Relaxed structures: amorphous Si93Al7 oxynitride with 51% N

A learned potential made each cell by melting and quenching, and DFT then relaxed it at 0 K.

A cell of the glass, with its volume free (Al3N31O30Si36), relaxed in r2SCAN+rVV10:
100
Lattice="10.963 0 0 0 10.963 0 0 0 10.963" pbc="T T T"
N 3.739 3.312 0.008
Al 2.577 4.688 0.009
O 3.802 0.539 0.179
N 10.105 9.341 0.253
N 0.835 4.05 0.409
N 8.926 6.853 0.495
O 7.166 9.152 0.466
N 2.932 6.295 0.834
Si 0.686 9.784 0.845
Si 3.745 1.963 0.948
Si 3.56 7.91 0.853
Si 8.679 8.515 0.927
Si 1.283 6.753 1.036
Si 8.15 5.433 1.091
Si 8.721 2.38 1.419
N 1.74 8.393 1.43
N 9.141 4.103 1.507
O 5.161 1.953 1.664
O 2.37 2.006 1.833
Si 10.877 4.37 1.782
N 4.793 8.559 1.979
Si 6.527 9.238 2.005
O 10.035 1.622 2.077
N 0.27 6.017 2.199
N 1.006 10.525 2.341
O 7.521 1.801 2.352
O 7.272 5.735 2.504
N 8.17 8.723 2.568
Si 6.048 1.31 2.825
Si 1.964 0.847 2.877
N 5.883 10.531 2.97
Si 1.461 9.039 3.093
Si 4.244 9.804 3.088
O 3.457 0.269 3.232
O 0.064 3.641 3.237
Si 10.525 2.115 3.571
Si 10.847 6.63 3.746
N 0.058 8.325 3.679
O 2.93 8.96 3.816
Si 9.267 8.659 3.948
Si 7.81 5.94 3.986
O 5.449 2.073 4.107
N 1.034 1.385 4.167
N 9.178 6.806 4.235
N 9.255 1.952 4.693
O 0.791 5.874 4.822
N 9.005 9.822 5.012
O 6.936 5.356 5.152
O 3.099 2.727 5.304
Si 8.821 0.375 5.522
Si 4.677 2.312 5.488
Si 1.602 2.081 5.607
N 0.389 3.268 5.938
O 7.293 0.723 5.979
Si 0.617 4.952 6.125
Si 9.853 2.496 6.213
N 5.927 3.128 6.431
N 4.679 0.936 6.533
Si 6.34 4.769 6.62
O 2.122 5.007 6.762
N 9.863 0.902 6.853
O 10.236 5.538 6.861
O 4.968 5.605 6.93
N 1.682 1.027 7.014
Si 6.303 1.48 7.027
O 8.978 3.343 7.284
Si 3.342 0.972 7.628
Si 0.192 0.631 7.904
Si 9.123 4.879 7.874
N 7.459 5.294 7.876
Si 2.383 4.022 8.037
O 3.7 7.703 7.987
N 3.42 2.619 8.255
Si 4.313 6.249 8.289
N 5.941 9.208 8.437
O 0.145 10.071 8.527
N 6.878 1.122 8.574
O 0.961 3.72 8.603
N 3.423 10.555 8.62
Si 4.338 9.035 8.744
Si 6.983 10.374 8.746
O 9.71 7.784 9.028
N 3.346 5.015 9.08
O 10.523 1.67 9.174
O 5.848 3.747 9.189
N 8.574 10.332 9.203
Al 8.677 1.239 9.292
Si 4.293 3.489 9.429
Si 6.61 5.178 9.398
O 5.517 6.385 9.397
Si 9.909 9.367 9.408
N 9.683 4.969 9.468
Al 10.844 3.474 9.893
Si 9.971 6.538 10.075
Si 3.037 10.418 10.254
N 3.704 8.846 10.403
O 0.557 6.786 10.54
O 1.469 10.559 10.645
O 8.584 2.072 10.82
O 7.091 5.036 10.92

A cell of the glass, with its volume free (Al3N31O30Si36), relaxed in r2SCAN+rVV10:
100
Lattice="10.9832 0 0 0 10.9832 0 0 0 10.9832" pbc="T T T"
O 0.597 5.403 0.31
Si 8.809 7.74 0.394
O 1.621 7.909 0.52
N 4.771 3.214 0.601
Si 1.963 6.3 0.641
N 2.379 2.579 0.854
Si 10.095 5.615 0.915
Si 6.006 8.161 0.872
Si 0.107 0.503 0.958
O 9.829 1.569 0.959
Si 3.985 1.824 1.023
Si 6.311 3.647 0.959
O 10.72 9.897 1.043
O 7.591 8.304 1.347
N 6.511 5.263 1.396
N 10.163 7.364 1.426
Si 0.472 8.515 1.54
O 9.719 4.184 1.713
N 7.353 2.625 1.842
Si 9.121 2.663 1.945
O 2.369 6.007 2.149
O 0.945 0.81 2.305
N 5.247 7.729 2.363
Al 2.074 2.081 2.633
Si 5.764 6.078 2.647
N 3.859 1.4 2.66
N 1.17 8.741 3.122
Si 7.239 2.087 3.444
N 4.665 4.946 3.447
Si 4.747 0.324 3.474
O 6.313 0.68 3.612
N 8.976 1.956 3.575
Al 2.992 5.813 3.73
N 4.05 9.833 3.819
O 1.869 3.265 3.883
N 6.872 6.182 3.977
Si 4.885 8.33 4.036
Si 2.245 9.644 4.204
Si 0.763 7.658 4.457
Si 5.933 4.807 4.567
N 6.686 3.241 4.651
N 1.344 6.038 4.702
N 3.764 7.263 4.664
O 2.229 0.161 4.87
O 10.343 3.766 4.928
O 10.162 7.662 4.853
Si 9.79 2.2 5.088
Si 0.927 3.317 5.196
N 6.05 8.587 5.438
Si 6.791 6.991 5.486
N 1.698 8.687 5.528
N 0.4 1.715 5.663
N 5.698 5.748 6.104
Si 2.972 7.726 6.125
Si 7.007 2.518 6.164
Si 1.745 0.837 6.28
O 5.833 1.394 6.3
N 8.569 1.834 6.258
O 8.151 6.688 6.293
Si 9.685 7.164 6.327
Si 1.233 5.686 6.383
N 1.629 4.039 6.596
N 3.164 1.766 6.883
O 10.71 6.047 6.905
O 2.377 6.583 7.126
O 3.907 8.637 7.074
Si 5.408 9.183 7.096
O 6.735 3.697 7.294
Si 5.478 4.679 7.284
O 9.687 8.4 7.323
Si 4.72 1.207 7.491
O 1.443 10.948 7.636
Si 2.725 3.269 7.684
O 4.026 4.344 7.716
Si 8.842 1.121 7.81
O 8.433 10.536 7.939
O 6.428 8.314 8.013
N 5.1 10.652 8.152
O 10.354 1.278 8.305
Si 9.263 9.267 8.583
O 7.911 1.996 8.746
O 5.21 2.267 8.652
Si 0.398 0.153 8.878
O 10.661 9.751 9.202
N 2.463 2.988 9.316
Si 6.593 2.368 9.569
Si 6.706 8.338 9.597
N 8.405 8.563 9.853
Si 5.162 10.88 9.99
N 6.931 3.894 10.3
N 0.923 0.68 10.396
O 6.355 0.986 10.447
Si 2.277 1.659 10.363
N 6.22 6.963 10.475
O 3.078 5.679 10.643
N 5.679 9.364 10.615
N 3.764 0.677 10.693
Al 3.218 3.97 10.78
Si 7.16 5.556 10.815
N 8.772 6.046 10.891

A cell of the glass, with its volume free (Al3N31O30Si36), relaxed in r2SCAN+rVV10:
100
Lattice="10.8319 0 0 0 10.8319 0 0 0 10.8319" pbc="T T T"
N 10.456 1.164 0.041
Si 2.951 1.242 0.089
N 3.779 2.692 0.08
O 3.826 5.709 0.088
Si 2.196 5.954 0.148
O 3.632 10.665 0.148
N 6 3.98 0.665
Si 5.354 5.591 0.66
Si 7.666 3.575 0.799
O 2.546 8.085 0.887
N 7.989 1.873 1.154
Si 4.897 2.874 1.336
O 5.59 8.56 1.251
O 1.88 1.523 1.421
Si 0.133 1.883 1.506
O 10.4 3.41 1.654
O 1.816 5.617 1.667
O 5.553 1.451 1.877
N 8.053 4.532 2.244
Si 7.097 0.972 2.271
N 5.489 6.096 2.276
O 7.489 10.206 2.347
Si 2.439 8.552 2.407
O 2.269 10.133 2.426
O 4.19 3.512 2.699
Si 5.345 7.733 2.683
Si 9.601 4.294 2.866
Si 1.871 0.714 2.955
N 0.216 1.156 3.103
Si 1.321 5.215 3.128
O 9.274 8.268 3.162
Al 6.757 5.362 3.301
N 10.504 5.711 3.28
N 1.259 7.9 3.412
N 3.785 8.042 3.374
N 1.458 3.569 3.502
Si 7.909 9.121 3.515
O 7.46 1.463 3.759
Si 10.503 7.39 3.808
Si 3.108 3.193 3.858
N 6.636 8.009 3.857
N 2.88 1.445 4.068
N 9.615 3.224 4.244
O 2.441 5.732 4.212
Si 0.324 2.477 4.274
Si 2.593 7.326 4.406
Si 8.334 2.267 4.856
O 8.203 9.856 4.921
N 6.602 5.607 5.127
O 7.144 3.132 5.478
N 3.296 3.481 5.505
Si 6.74 7.271 5.514
N 10.593 7.556 5.513
O 4.098 10.145 5.456
Si 2.58 1.834 5.736
N 0.847 1.912 5.843
N 8.959 1.242 6.074
N 2.521 7.702 6.058
O 8.216 7.317 6.204
Si 8.027 10.663 6.335
Si 6.836 4.436 6.357
Al 4.002 8.647 6.391
Si 4.74 0.177 6.665
Si 1.005 7.214 6.691
N 5.7 7.967 6.663
Si 9.501 8.172 6.73
N 3.833 1.55 6.923
N 6.422 10.782 6.94
Si 10.381 1.628 7.024
Si 4.102 3.305 6.966
O 5.495 4.042 7.166
O 1.17 5.74 7.418
O 7.922 4.642 7.549
N 8.626 9.508 7.457
O 10.022 3.058 7.788
N 0.025 8.069 7.834
Si 6.072 9.223 7.792
O 4.411 9.783 7.854
N 10.722 0.432 8.086
O 3.291 3.743 8.277
Si 9.025 4.058 8.599
O 9.924 5.341 9.035
Si 0.695 5.575 8.988
Si 8.403 9.667 9.172
N 6.802 8.984 9.355
Si 0.637 0.624 9.493
Si 0.267 8.402 9.47
O 8.208 0.393 9.62
N 1.994 1.636 9.594
Si 2.65 3.272 9.663
O 4.314 8.222 9.776
O 1.303 9.739 9.826
N 8.472 3.279 10.05
N 1.619 4.567 10.026
N 1.113 6.976 9.973
O 9.614 8.907 9.996
Al 3.015 9.156 10.411
Si 8.808 1.605 10.509
O 6.259 6.562 10.529
Si 5.767 8.126 10.47

A cell of the glass, with its volume free (Al3N31O30Si36), relaxed in r2SCAN+rVV10:
100
Lattice="10.6293 0 0 0 10.6293 0 0 0 10.6293" pbc="T T T"
N 9.036 7.288 0.031
Si 5.306 5.377 0.106
Si 0.621 4.004 0.222
O 4.468 3.978 0.229
N 7.067 4.94 0.237
Si 6.185 9.132 0.162
O 2.191 10.132 0.192
O 9.752 4.653 0.34
O 9.167 1.239 0.508
N 6.549 2.046 0.609
Si 8.601 5.754 0.582
Si 1.528 8.759 0.765
Si 6.998 3.562 1.192
O 0.105 9.036 1.502
N 1.363 3.392 1.568
N 4.916 6.095 1.617
O 2.397 7.885 1.805
Al 9.183 7.915 1.798
N 6.57 8.651 1.869
Si 9.028 1.546 2.093
O 8.564 3.278 2.091
Si 6.104 1.662 2.312
N 8.639 6.139 2.251
N 7.597 0.776 2.601
Si 1.205 2.162 2.568
N 5.968 3.453 2.559
Si 5.481 7.422 2.642
N 10.489 1.138 2.844
O 4.976 0.66 2.88
Si 5.114 4.91 3.011
Si 8.892 4.754 3.095
Si 7.497 9.731 3.092
Al 10.627 9.871 3.086
N 8.998 9.059 3.227
Si 2.747 8.185 3.379
N 4.409 8.591 3.364
O 10.389 4.589 3.619
N 2.346 1.805 3.766
O 5.807 6.224 3.801
N 1.7 9.527 3.795
O 3.882 4.262 3.874
O 2.781 6.709 4.125
Si 4.938 10.059 4.08
O 7.885 4.391 4.303
N 6.586 9.898 4.601
Si 2.299 0.254 4.666
Si 2.977 3.129 4.688
O 7.354 1.824 4.901
N 1.717 4.232 5.231
Si 0.024 4.251 5.199
N 3.846 10.524 5.276
N 9.764 2.788 5.45
Si 8.047 3.184 5.351
Si 2.524 5.75 5.432
Si 7.264 0.397 5.744
N 1.204 0.673 5.941
Si 10.245 1.326 6.11
N 3.783 2.555 6.071
N 9.738 5.399 6.146
O 1.452 6.762 6.118
N 8.985 0.131 6.224
O 9.872 8.168 6.212
Si 10.581 6.782 6.645
N 3.707 5.285 6.662
Al 4.35 0.889 6.754
N 7.448 3.711 6.844
N 6.238 0.901 7.027
Si 9.637 9.442 7.175
Si 3.936 3.668 7.314
O 5.126 7.491 7.324
Si 8.538 4.979 7.391
Si 1.468 0.339 7.607
O 0.034 1.65 7.757
Si 6.759 2.387 7.811
Si 3.984 6.422 7.888
O 0.436 9.77 7.946
N 7.81 6.386 8.103
N 3.042 0.278 8.209
O 0.022 6.685 8.27
N 5.259 3.004 8.365
O 9.529 4.139 8.372
Si 6.188 6.921 8.449
O 8.702 9.029 8.403
O 2.637 7.01 8.482
O 2.941 3.48 8.646
Si 9.747 2.614 8.824
N 8.106 1.973 8.911
N 5.026 5.87 9.14
Si 8.303 7.704 9.236
Si 1.294 6.589 9.279
Si 4.129 2.938 9.672
N 6.643 7.957 9.675
Si 3.447 0.033 9.913
O 0.3 2.704 9.901
O 1.436 5.209 10.084
O 1.099 7.853 10.194
Si 7.727 1.164 10.363
O 3.818 1.535 10.412
O 4.686 9.674 10.37
O 7.253 10.282 10.421

A cell of the glass, with its volume free (Al3N33O31Si38), relaxed in r2SCAN+rVV10:
105
Lattice="10.8505 0 0 0 10.8505 0 0 0 10.8505" pbc="T T T"
Si 4.27 9.837 0.126
N 4.283 0.677 0.338
O 4.669 4.916 0.437
O 10.511 5.143 0.443
O 3.654 7.13 0.426
O 7.937 7.936 0.534
Si 8.89 5.114 0.699
Si 5.086 6.437 0.653
Si 2.345 7.912 0.866
O 2.925 9.426 1.012
O 5.658 9.391 0.965
O 3.776 2.814 1.227
Al 7.34 2.199 1.346
N 9.031 1.321 1.53
N 7.972 3.977 1.599
Si 6.794 8.387 1.58
Si 4.355 1.459 1.977
N 5.891 6.941 2.066
O 8.929 6.163 2.162
O 2.027 7.238 2.287
O 0.57 0.523 2.642
N 5.966 1.44 2.626
Si 9.963 1.098 2.801
N 7.9 8.721 2.882
Si 9.14 7.53 3.071
O 10.576 8.245 3.066
N 3.083 1.332 3.281
Al 8.211 4.813 3.289
Si 1.298 8.03 3.472
O 1.983 9.49 3.624
Si 1.817 0.236 3.695
Si 5.597 6.646 3.714
O 2.258 4.125 4.093
O 4.718 3.216 4.23
O 6.622 5.229 4.173
Si 6.229 1.199 4.35
O 9.529 1.452 4.264
Si 3.156 2.74 4.334
N 4.326 5.771 4.376
Si 7.311 9.085 4.438
O 9.158 3.983 4.482
O 8.836 6.725 4.475
N 5.902 8.07 4.581
N 1.619 6.99 4.728
Si 2.636 5.587 4.75
N 7.223 10.736 4.863
O 7.129 2.47 4.984
Si 5.334 4.473 5.031
O 1.255 0.566 5.19
Si 8.767 2.603 5.179
O 4.905 0.939 5.312
O 3.539 8.529 5.702
O 2.805 2.425 5.89
N 8.129 8.73 5.939
Si 8.861 7.153 6.117
Si 5.106 8.366 6.096
Si 2.366 7.51 6.209
O 10.451 7.54 6.344
Si 1.941 1.207 6.541
N 2.768 5.83 6.457
Si 7.342 10.134 6.572
O 9.233 2.255 6.68
Si 4.715 0.325 6.841
N 5.12 4.287 6.763
N 5.673 9.773 6.853
N 8.384 6.017 7.188
N 3.053 0.079 7.264
Si 4.234 5.705 7.288
N 5.157 7.187 7.296
N 1.78 8.306 7.608
N 0.883 1.795 7.712
Si 0.195 7.673 7.829
N 5.46 1.377 7.942
N 7.954 0.046 8.022
Si 10.154 2.449 8.032
Si 5.341 3.111 8.092
Si 2.582 9.678 8.417
O 6.949 3.097 8.534
O 9.838 3.945 8.461
Si 9.253 5.455 8.467
O 10.211 8.952 8.496
Si 6.997 1.41 8.796
N 10.798 6.286 8.768
N 3.867 5.973 8.903
O 7.779 8.357 8.865
Si 4.712 7.5 8.957
Si 8.743 9.654 8.98
Si 0.974 1.165 9.342
N 4.097 3.265 9.355
N 3.996 9.087 9.354
N 1.443 10.39 9.472
N 10.161 1.606 9.58
Si 3.566 4.799 10.041
N 8.364 5.729 10.002
Si 7.526 7.199 9.98
N 5.872 7.113 10.148
Al 0.176 9.274 10.177
O 1.96 2.008 10.315
Si 0.673 6.009 10.31
N 7.418 1.352 10.445
O 2.001 5.033 10.454
N 9.382 10.079 10.495
Si 3.552 2.124 10.58
Si 9.057 0.884 10.711
N 0.983 7.698 10.745
